Relaxed structures from a DFT study of randomly placed Nb atoms on Si sites in NbSi2 (P6222); 3.2 per 100 lattice sites, or 5% of the Si sites

They can include metastable forms, forms that only their symmetry keeps from distorting, and reference structures, such as a clean host or a free molecule. Many lattices were held, and may come from another functional. Learned potentials proposed many of the starting structures, and made any amorphous part.

A periodic cell (69 Nb and 120 Si atoms), relaxed in PBEsol with the lattice free:
189
Lattice="-11.9686 4.142 0.0003 2.395 4.145 -13.3156 -7.185 -12.4377 -6.6586" pbc="T T T"
Nb -10.763 -6.224 -18.856
Nb -6.005 -6.219 -18.874
Si -13.097 -4.813 -18.869
Si -8.335 -4.812 -18.87
Si -15.582 -3.427 -18.849
Si -7.192 -5.48 -16.657
Nb -9.596 -4.153 -16.668
Nb -4.858 -4.15 -16.669
Si -11.982 -2.812 -16.69
Si -7.181 -2.825 -16.67
Nb -2.37 -2.641 -16.667
Si -9.57 -1.326 -16.667
Si -4.778 -1.335 -16.689
Nb -11.897 0.006 -16.66
Nb -7.18 -8.29 -16.639
Si -9.578 -6.969 -16.64
Si -4.787 -6.957 -16.626
Si -11.953 -5.483 -16.645
Nb -14.365 -4.223 -16.647
Nb -14.373 -1.451 -16.649
Si -8.329 -3.519 -14.5
Nb -10.75 -2.089 -14.459
Nb -6.005 -2.07 -14.452
Si -8.429 -0.634 -14.491
Si -8.428 -8.961 -14.418
Si -10.722 -7.628 -14.426
Si -5.953 -7.643 -14.421
Nb -13.158 -6.214 -14.437
Nb -8.386 -6.233 -14.436
Si -15.627 -4.813 -14.429
Si -10.822 -4.806 -14.43
Si -6.049 -4.827 -14.426
Si -3.56 -3.513 -14.437
Si -13.14 -3.434 -14.443
Si -3.626 -0.719 -14.434
Si -13.187 -0.636 -14.424
Si -10.709 0.672 -14.422
Si -5.935 0.651 -14.415
Si -1.134 0.671 -14.381
Nb -8.367 2.075 -14.409
Nb -3.586 2.067 -14.41
Si -10.828 3.506 -14.38
Si -6.022 3.477 -14.401
Si -8.307 4.822 -14.368
Nb -10.762 6.222 -14.376
Nb -3.634 -6.249 -14.325
Nb -13.13 2.097 -14.317
Nb -8.376 -2.081 -12.381
Si -6.007 -3.506 -12.268
Si -10.757 -0.649 -12.281
Si -10.72 -8.953 -12.202
Si -5.945 -8.974 -12.2
Si -13.186 -7.612 -12.209
Si -8.436 -7.639 -12.217
Nb -15.561 -6.207 -12.24
Nb -10.783 -6.224 -12.218
Nb -5.99 -6.236 -12.217
Si -13.117 -4.803 -12.226
Si -8.308 -4.803 -12.211
Si -3.524 -4.797 -12.211
Si -15.615 -3.512 -12.175
Si -10.804 -3.444 -12.212
Nb -13.178 -2.087 -12.206
Nb -3.586 -2.067 -12.202
Si -5.952 -0.712 -12.205
Si -1.152 -0.646 -12.159
Si -13.246 0.643 -12.212
Si -8.441 0.646 -12.202
Si -3.633 0.654 -12.204
Nb -10.772 2.082 -12.221
Nb -5.971 2.061 -12.206
Nb -1.196 2.083 -12.183
Si -8.315 3.49 -12.211
Si -3.542 3.472 -12.188
Si 1.251 3.494 -12.186
Si -10.814 4.819 -12.182
Si -6.018 4.804 -12.192
Si -1.241 4.813 -12.191
Nb -8.369 6.231 -12.174
Si -7.195 -11.117 -9.976
Si -9.578 -9.625 -9.985
Nb -11.963 -8.3 -9.982
Nb -7.193 -8.289 -10.003
Si -14.385 -6.999 -10.018
Si -9.586 -6.985 -10
Si -4.798 -6.974 -10.011
Si -16.772 -5.492 -10.001
Si -11.985 -5.477 -10.003
Si -7.188 -5.505 -10.007
Nb -14.362 -4.167 -9.997
Nb -9.625 -4.243 -9.975
Nb -4.763 -4.155 -10.027
Si -11.978 -2.829 -9.965
Si -2.403 -2.83 -10.003
Nb -7.156 -2.692 -9.997
Nb -9.597 -1.466 -10.015
Si -14.369 -1.34 -9.997
Nb -11.992 0.001 -10.046
Nb -2.397 0.013 -9.98
Nb -7.132 0.099 -9.967
Si -9.599 1.334 -10.03
Si -4.764 1.325 -9.98
Si 0.008 1.33 -9.986
Si -11.953 2.835 -10.018
Si -7.161 2.843 -10.024
Si -2.393 2.82 -9.975
Nb -9.567 4.136 -10.009
Nb -4.78 4.148 -9.976
Si -7.167 5.458 -9.983
Si -9.593 6.963 -9.982
Si -4.777 -1.321 -9.947
Si -6.064 -4.745 -7.851
Nb -1.184 -2.039 -7.868
Nb -8.357 2.025 -7.879
Nb -10.775 -10.365 -7.759
Si -13.209 -8.964 -7.766
Si -8.432 -8.956 -7.78
Si -15.493 -7.659 -7.78
Si -5.928 -7.654 -7.812
Si -10.727 -7.623 -7.771
Nb -17.958 -6.229 -7.779
Nb -13.181 -6.234 -7.791
Nb -8.384 -6.226 -7.786
Nb -3.616 -6.216 -7.81
Si -15.638 -4.802 -7.81
Si -13.136 -3.507 -7.793
Si -8.405 -3.417 -7.754
Si -13.22 -0.694 -7.823
Si -8.365 -0.738 -7.759
Si -10.771 0.623 -7.804
Si -1.134 0.666 -7.767
Nb -3.571 2.077 -7.76
Nb 1.185 2.079 -7.771
Si -10.769 3.479 -7.777
Si -8.33 4.823 -7.817
Si -10.852 -4.825 -7.741
Si -3.506 -3.48 -7.733
Nb -10.821 -2.102 -7.658
Si -3.61 -0.654 -7.748
Si -5.899 0.667 -7.724
Si -6.056 3.477 -7.744
Nb -5.917 -2.048 -7.647
Nb -15.526 -6.239 -5.661
Nb -6.036 -6.187 -5.692
Si -5.96 -8.917 -5.58
Si -13.206 -7.633 -5.567
Si -8.444 -7.622 -5.587
Si -13.114 -4.83 -5.582
Si -8.345 -4.794 -5.575
Si -15.599 -3.526 -5.59
Nb -13.155 -2.116 -5.592
Si -1.165 -0.698 -5.559
Si -8.422 0.671 -5.565
Nb -8.43 3.408 -5.551
Nb -10.775 -6.23 -5.549
Si -3.621 -4.891 -5.546
Si -10.824 -3.498 -5.506
Si -6.071 -3.48 -5.521
Nb -8.398 -2.055 -5.5
Nb -3.621 -2.054 -5.486
Si -10.742 -0.648 -5.482
Si -5.931 -0.642 -5.494
Nb -13.189 0.669 -5.531
Si -3.631 0.676 -5.53
Nb -10.796 2.051 -5.55
Nb -5.958 2.068 -5.502
Nb -1.19 2.055 -5.543
Si -10.809 4.795 -5.526
Nb -9.551 -4.152 -3.337
Nb -4.79 -4.06 -3.307
Si -11.957 -2.811 -3.32
Si -7.196 -2.812 -3.303
Si -14.337 -1.313 -3.308
Si -9.565 -1.32 -3.289
Si -4.792 -1.305 -3.281
Nb -7.18 -0.004 -3.296
Nb -2.399 0.019 -3.307
Si -4.784 1.33 -3.295
Si -9.553 1.369 -3.304
Si -11.994 2.778 -3.297
Si -7.168 2.795 -3.271
Si -2.396 -2.776 -3.245
Nb -11.942 -0.018 -3.199
Nb -9.615 4.156 -3.232
Si -3.627 -0.657 -1.08
Si -5.935 0.655 -1.085
Si -1.146 0.662 -1.094
Nb -8.371 2.064 -1.074
Si -10.83 3.484 -1.056

A periodic cell (69 Nb and 120 Si atoms), relaxed in PBEsol with the lattice free:
189
Lattice="-2.3957 4.1357 13.3349 11.9607 -4.1519 6.6693 7.1727 12.4298 -0.0097" pbc="T T T"
Nb 3.581 2.068 1.111
Si 3.532 4.794 1.132
Nb 5.966 6.219 1.104
Si 5.944 8.986 1.096
Si 1.138 0.623 1.157
Si 4.779 -1.33 3.31
Si 4.776 1.328 3.329
Si 7.172 2.821 3.325
Nb 4.782 4.135 3.326
Nb 9.566 4.156 3.324
Si 7.171 5.459 3.312
Si 4.766 6.947 3.326
Si 9.568 6.962 3.319
Nb 7.17 8.231 3.313
Si 9.545 9.616 3.29
Nb 7.158 10.992 3.3
Nb 2.416 0.008 3.37
Si 0.011 1.341 3.405
Si 2.39 2.81 3.35
Si 2.398 5.44 3.387
Si 4.791 9.599 3.361
Nb 8.35 -2.082 5.488
Nb 10.82 -0.756 5.543
Si 5.914 -0.64 5.497
Si 8.4 0.661 5.542
Nb 5.984 2.072 5.545
Si 8.309 3.477 5.544
Si 6.034 4.794 5.514
Nb 8.371 6.219 5.527
Si 5.909 7.635 5.526
Si 13.215 8.9 5.472
Si 8.39 8.991 5.54
Nb 10.764 10.356 5.532
Si 3.64 0.667 5.569
Nb 1.21 2.077 5.591
Nb 10.728 2.077 5.557
Nb 13.217 3.421 5.618
Si 3.549 3.474 5.559
Si 1.247 4.805 5.574
Si 10.782 4.809 5.564
Nb 3.592 6.207 5.56
Si 10.694 7.628 5.562
Si 15.538 7.595 5.595
Si 3.636 8.935 5.572
Si 8.333 11.768 5.592
Si 6.034 13.078 5.559
Nb 13.129 6.196 5.718
Nb 5.933 10.357 5.653
Nb 13.108 10.367 7.63
Si 5.9 0.653 7.744
Si 8.327 4.791 7.725
Nb 5.936 6.213 7.672
Si 17.955 7.603 7.71
Si 15.538 8.927 7.684
Si 8.411 -0.727 7.763
Si 13.164 -0.68 7.793
Si 10.718 0.66 7.836
Nb 3.576 2.065 7.776
Nb 8.369 2.056 7.778
Si 1.242 3.483 7.792
Si 6.035 3.494 7.79
Si 10.845 3.469 7.761
Si 15.535 3.464 7.776
Si 3.538 4.8 7.778
Nb 1.198 6.206 7.784
Nb 10.759 6.221 7.794
Nb 15.532 6.181 7.798
Si 3.622 7.615 7.779
Si 8.383 7.573 7.781
Si 5.914 8.928 7.795
Si 10.697 8.944 7.755
Nb 3.592 10.346 7.788
Nb 8.364 10.346 7.794
Si 6.036 11.774 7.813
Si 10.793 11.757 7.761
Si 8.311 13.088 7.786
Nb 5.984 14.505 7.788
Nb 10.759 -2.118 7.899
Nb 13.154 2.016 7.918
Si 13.099 4.8 7.895
Si 13.213 7.661 7.86
Nb 14.378 9.709 9.927
Si 11.976 11.09 9.94
Nb 11.957 -0.031 10.05
Nb 7.172 0.063 9.984
Si 4.772 1.32 9.987
Si 9.576 1.318 10.007
Si 2.393 2.817 9.995
Si 7.167 2.789 9.995
Nb -0.005 4.145 9.993
Nb 4.76 4.124 10.029
Nb 9.588 4.123 9.961
Nb 14.363 4.127 10.048
Si 2.39 5.467 10.001
Si 11.941 5.46 10.028
Nb 7.168 5.576 10
Si 4.789 6.944 9.98
Si 14.357 6.926 10.03
Si 9.545 6.954 10.027
Nb 2.395 8.267 10.002
Nb 7.168 8.33 10.009
Nb 11.921 8.259 10.027
Nb 16.744 8.269 9.973
Si 4.77 9.605 10.003
Si 9.567 9.607 9.987
Si 7.17 11.104 10.004
Nb 4.771 12.429 10.004
Nb 9.57 12.418 9.989
Si 7.176 13.76 9.992
Si 9.555 -1.3 10.076
Si 11.953 2.827 10.058
Si 8.432 0.641 12.24
Nb 5.974 2.054 12.22
Nb 10.752 2.061 12.232
Si -1.253 3.476 12.186
Si 3.528 3.479 12.23
Si 8.313 3.496 12.19
Si 13.1 3.463 12.249
Si 1.239 4.795 12.22
Si 10.8 4.803 12.227
Nb 3.569 6.212 12.227
Nb 13.157 6.18 12.225
Si 1.142 7.618 12.225
Si 5.95 7.57 12.227
Si 10.709 7.629 12.239
Si 15.49 7.62 12.218
Si 3.634 8.94 12.222
Si 8.426 8.945 12.234
Si 13.208 8.913 12.205
Nb 5.969 10.341 12.216
Nb 10.755 10.358 12.179
Si 8.32 11.749 12.203
Si 13.116 11.721 12.154
Si 3.54 11.76 12.219
Si 6.037 13.065 12.173
Si 10.814 13.091 12.199
Nb 8.372 14.491 12.192
Si 10.718 -0.662 12.267
Si 5.997 4.791 12.269
Nb 8.402 6.224 12.316
Nb 15.584 10.347 12.304
Nb 6.008 14.472 14.318
Si 5.925 0.613 14.441
Nb 3.588 2.082 14.42
Nb 8.366 2.062 14.413
Si 1.234 3.466 14.434
Si 6.03 3.478 14.424
Si 10.829 3.475 14.409
Si 3.525 4.808 14.437
Si 8.293 4.783 14.438
Nb 10.767 6.213 14.427
Si 3.631 7.616 14.443
Si 13.24 7.61 14.395
Si 5.927 8.94 14.434
Si 10.718 8.996 14.421
Nb 13.179 10.338 14.357
Nb 8.356 10.351 14.432
Si 6.024 11.754 14.412
Si 10.785 11.771 14.373
Si 8.315 13.08 14.394
Si 8.431 -0.663 14.476
Si 10.715 0.666 14.457
Si 13.111 4.799 14.453
Nb 5.979 6.212 14.469
Si 8.425 7.633 14.476
Si 15.502 8.919 14.461
Si 7.155 2.807 16.601
Nb 4.776 4.135 16.64
Nb 9.602 4.151 16.564
Si 9.557 6.946 16.639
Nb 11.986 8.249 16.56
Si 14.325 9.618 16.631
Nb 9.516 12.439 16.609
Si 11.952 13.791 16.602
Si 9.549 1.376 16.659
Si 11.962 2.814 16.652
Si 7.181 5.429 16.677
Si 11.949 5.493 16.665
Si 14.359 6.947 16.658
Si 9.588 9.584 16.718
Nb 11.923 11.041 16.674
Si 16.742 11.096 16.65
Nb 14.367 12.433 16.687
Si 13.168 8.972 18.848
Si 8.449 0.654 18.929
Nb 10.814 2.037 18.901
Si 10.771 4.812 18.901
Nb 13.192 6.166 18.889
Nb 15.549 10.337 18.854

A periodic cell (69 Nb and 120 Si atoms), relaxed in PBEsol with the lattice free:
189
Lattice="-4.7968 0.0033 13.343 11.9545 -4.1459 6.6571 7.1736 12.4328 -0.0047" pbc="T T T"
Si 1.211 0.676 1.115
Si 3.545 4.81 1.133
Nb 8.372 10.366 1.131
Nb 3.598 2.103 1.226
Nb 5.981 6.168 1.236
Si 5.931 8.975 1.184
Si 4.789 -1.327 3.337
Si -0.026 1.38 3.347
Si 2.392 5.477 3.339
Nb 11.949 8.311 3.344
Si 4.771 9.612 3.35
Si 9.553 9.613 3.346
Si 7.176 11.12 3.344
Nb 2.386 -0.003 3.364
Si 4.786 1.308 3.377
Si 2.385 2.844 3.364
Si 7.163 2.82 3.366
Nb 4.779 4.149 3.365
Si 7.167 5.457 3.4
Si 4.77 6.985 3.374
Si 9.551 6.967 3.366
Nb 7.172 8.295 3.367
Nb 9.534 4.164 3.457
Si 5.937 -0.661 5.548
Si 10.699 -0.659 5.529
Si 8.414 0.665 5.534
Nb 10.754 2.074 5.55
Si 1.215 4.806 5.533
Si 3.613 8.954 5.545
Nb 5.966 10.371 5.544
Nb 10.759 10.36 5.549
Nb 8.36 -2.067 5.553
Si 1.139 -0.666 5.564
Si -1.147 0.682 5.568
Si 3.632 0.657 5.567
Nb 1.232 2.05 5.569
Nb 5.971 2.069 5.567
Si 3.531 3.491 5.567
Si 8.3 3.475 5.602
Si 13.088 3.485 5.581
Si 6.013 4.807 5.575
Si 10.838 4.794 5.581
Nb 3.569 6.211 5.561
Nb 8.372 6.216 5.578
Nb 13.161 6.208 5.578
Si 5.916 7.633 5.563
Si 10.706 7.634 5.551
Si 15.474 7.618 5.589
Si 13.198 8.945 5.555
Si 8.412 8.953 5.565
Nb 10.769 -2.07 7.748
Si 8.414 -0.656 7.749
Si 10.695 0.661 7.729
Si 3.635 7.634 7.734
Si 6.039 11.766 7.747
Nb 5.974 -2.069 7.759
Si 3.62 -0.668 7.765
Si 13.221 -0.659 7.75
Si 1.129 0.657 7.794
Si 5.913 0.664 7.756
Nb 3.563 2.079 7.769
Nb 8.357 2.06 7.772
Nb 13.152 2.068 7.771
Si 1.187 3.501 7.776
Si 6.003 3.486 7.765
Si 10.804 3.472 7.772
Si 15.619 3.474 7.759
Si 3.52 4.811 7.78
Si 8.314 4.802 7.764
Si 13.097 4.8 7.78
Nb 1.193 6.247 7.761
Nb 5.972 6.22 7.766
Nb 10.749 6.216 7.753
Nb 15.54 6.218 7.793
Si 8.404 7.631 7.772
Si 13.197 7.63 7.757
Si 17.998 7.644 7.81
Si 5.923 8.957 7.76
Si 10.705 8.953 7.757
Si 15.507 8.955 7.753
Nb 3.607 10.353 7.785
Nb 8.364 10.363 7.774
Nb -1.218 2.03 7.866
Si 9.54 -1.335 9.923
Nb -2.425 -0.016 9.908
Nb 11.975 0.025 9.887
Si 4.755 1.321 9.948
Si 11.933 5.458 9.944
Si 9.568 6.976 9.946
Nb 2.419 8.305 9.902
Si 7.164 -2.831 9.951
Si 4.765 -1.336 9.967
Nb 2.388 -0.014 9.987
Nb 7.148 0.003 9.956
Si 0.032 1.331 10.002
Si 9.576 1.302 9.999
Si 2.386 2.835 9.982
Si 11.948 2.815 9.978
Si 7.16 2.854 9.952
Nb 0.004 4.145 10.029
Nb 4.771 4.148 9.977
Nb 9.554 4.142 9.957
Nb 14.343 4.145 9.979
Si 2.366 5.517 10.004
Si 7.169 5.459 9.956
Si 4.777 6.974 9.965
Si 14.336 6.98 9.957
Nb 7.17 8.298 9.976
Nb 11.946 8.286 9.951
Nb 16.729 8.281 9.987
Si 4.79 9.612 10.006
Si 9.563 9.612 9.978
Si 7.15 11.126 10.029
Nb 5.982 2.027 12.099
Nb 13.137 6.188 12.094
Nb 8.373 6.263 12.098
Si 13.181 8.977 12.143
Nb 3.559 -2.06 12.204
Nb 8.341 -2.084 12.153
Si 1.162 -0.677 12.227
Si 5.903 -0.661 12.168
Nb 10.777 -0.703 12.217
Si 3.629 0.647 12.195
Nb -1.263 0.713 12.239
Si 8.368 0.67 12.169
Nb 1.22 2.101 12.212
Nb 10.756 2.092 12.237
Si 3.579 3.466 12.226
Si 8.302 3.454 12.179
Si 13.086 3.482 12.189
Si 6.061 4.846 12.198
Si 10.744 4.812 12.192
Nb 3.638 6.188 12.216
Si 5.939 7.642 12.194
Si 10.754 7.637 12.195
Si 15.451 7.618 12.216
Si 3.622 8.952 12.209
Si 8.416 8.957 12.21
Si 3.538 11.786 12.219
Si -1.248 3.468 12.274
Si 1.246 4.82 12.271
Nb 1.275 7.561 12.254
Nb 5.957 10.337 12.269
Si 8.332 -3.46 14.386
Nb 5.97 -2.022 14.393
Si 3.624 -0.68 14.442
Si 8.435 -0.665 14.404
Si 1.092 0.653 14.432
Si 5.914 0.667 14.407
Nb 3.498 2.023 14.45
Nb 8.381 2.013 14.427
Nb 5.828 3.403 14.44
Si 13.089 4.837 14.372
Nb 8.402 4.854 14.437
Nb 10.761 6.229 14.44
Si 8.397 7.607 14.424
Nb 13.111 7.596 14.436
Si -1.164 -0.69 14.518
Si 10.717 0.69 14.502
Si 1.219 3.479 14.482
Si 10.797 3.504 14.491
Si 3.515 4.803 14.521
Nb 5.927 6.278 14.459
Si 3.571 7.622 14.458
Si 5.91 8.946 14.473
Si 10.725 8.956 14.465
Nb 8.374 10.34 14.451
Si 7.124 -2.855 16.615
Si 11.953 2.801 16.64
Si 4.765 -1.331 16.668
Si 9.585 -1.349 16.712
Nb 2.381 -0.003 16.662
Nb 7.168 -0.015 16.67
Si 9.551 1.313 16.675
Si 4.799 1.372 16.656
Si 7.199 2.83 16.668
Si 7.13 5.482 16.695
Si 11.998 5.501 16.706
Si 9.518 6.925 16.68
Si 14.352 6.932 16.708
Si 9.546 9.615 16.678
Nb 9.593 4.123 16.792
Nb 11.902 8.302 16.775
Si 6.019 -3.495 18.919
Nb 8.299 -2.046 18.878
Si 8.404 0.674 18.895
Nb 10.736 2.051 18.879
Si 10.813 4.823 18.945
Nb 13.159 6.242 18.963
